Relaxed structures: P4/nmm PrOBr(001) on Pm-3m BaSnO3(100)

1 cell of PrOBr(001) on 1 of BaSnO3(100), with [010] along [010]; the film is strained by +0.5% and +0.5% in the plane and −0.5% along its normal. The learned potential PET-MAD placed the film on the substrate, for up to three pairs of terminations. DFT then relaxed up to 6 Å on each side of the interface, with the rest of the substrate held and the rest of the film rigid, and the same atoms of each slab alone.

The interface (5 Ba, 6 Br, 21 O, 6 Pr and 5 Sn atoms), relaxed in r2SCAN+rVV10:
43
Lattice="4.1233 0 0 0 4.1233 0 0 0 56" pbc="T T F"
O 2.059 2.06 7.237
Ba 0.001 4.122 7.361
O 0 2.06 9.297
Sn 2.061 2.059 9.275
O 2.062 4.122 9.297
O 2.061 2.062 11.346
Ba 4.121 4.12 11.375
O 2.062 0 13.409
O 0 2.062 13.409
Sn 2.062 2.062 13.409
Ba 0 0 15.471
O 2.062 2.062 15.471
O 2.062 0 17.533
O 0 2.062 17.533
Sn 2.062 2.062 17.533
Ba 0 0 19.595
O 2.062 2.062 19.595
Sn 2.062 2.062 21.646
O 2.062 0 21.654
O 0.001 2.062 21.654
O 2.063 2.062 23.702
Ba 0.001 0 23.762
Sn 2.063 2.062 25.717
O 2.063 0 25.777
O 0.001 2.062 25.779
Br 2.071 2.058 28.618
Pr 0.01 4.118 30.08
O 0.01 2.057 31.261
O 2.072 4.119 31.261
Pr 2.072 2.057 32.443
Br 0.011 4.118 33.925
Br 2.072 2.056 35.925
Pr 0.011 4.117 37.413
O 0.011 2.055 38.59
O 2.072 4.119 38.589
Pr 2.072 2.057 39.767
Br 0.011 4.118 41.255
Br 2.072 2.056 43.254
Pr 0.01 4.118 44.755
O 0.015 2.058 45.965
O 2.077 4.119 45.964
Pr 2.072 2.057 47.169
Br 0.009 4.121 48.767

The strained slab of P4/nmm PrOBr(001) alone (6 Br, 6 O and 6 Pr atoms), relaxed in r2SCAN+rVV10:
18
Lattice="4.1233 0 0 0 4.1233 0 0 0 33.6" pbc="T T F"
Br 2.072 2.055 6.696
Pr 0.01 4.116 8.289
O 0.01 2.055 9.465
O 2.072 4.116 9.465
Pr 2.072 2.055 10.643
Br 0.01 4.116 12.135
Br 2.072 2.053 14.134
Pr 0.01 4.115 15.622
O 0.01 2.053 16.8
O 2.072 4.117 16.799
Pr 2.072 2.054 17.977
Br 0.01 4.116 19.464
Br 2.072 2.053 21.464
Pr 0.009 4.116 22.965
O 0.014 2.055 24.175
O 2.077 4.117 24.174
Pr 2.072 2.055 25.379
Br 0.008 4.118 26.976

The interface (5 Ba, 6 Br, 21 O, 6 Pr and 5 Sn atoms), relaxed in r2SCAN+rVV10:
43
Lattice="4.1233 0 0 0 4.1233 0 0 0 56" pbc="T T F"
Sn 2.06 2.06 7.016
O 4.122 2.059 6.997
O 2.064 4.122 6.997
O 2.062 2.061 9.042
Ba 4.122 4.12 8.988
O 0.001 2.061 11.098
Sn 2.062 2.06 11.104
O 2.064 4.122 11.098
Ba 0 0 13.158
O 2.062 2.062 13.158
O 2.062 0 15.22
O 0 2.062 15.22
Sn 2.062 2.062 15.22
Ba 0 0 17.281
O 2.062 2.062 17.281
O 2.062 0 19.343
O 0 2.062 19.343
Sn 2.062 2.062 19.343
Ba 0 0 21.377
O 2.062 2.061 21.403
O 2.062 0 23.443
O 0.001 2.061 23.443
Sn 2.062 2.061 23.479
Ba 4.123 4.122 25.361
O 2.064 2.061 25.524
Br 0.067 4.083 28.775
Pr 2.128 2.022 30.299
O 0.066 2.022 31.479
O 2.128 4.083 31.479
Pr 0.066 4.083 32.656
Br 2.128 2.022 34.147
Br 0.067 4.082 36.146
Pr 2.128 2.021 37.634
O 0.067 2.022 38.811
O 2.128 4.082 38.812
Pr 0.067 4.083 39.988
Br 2.128 2.022 41.476
Br 0.067 4.082 43.475
Pr 2.127 2.022 44.977
O 0.071 2.023 46.186
O 2.132 4.084 46.187
Pr 0.066 4.083 47.391
Br 2.126 2.024 48.988
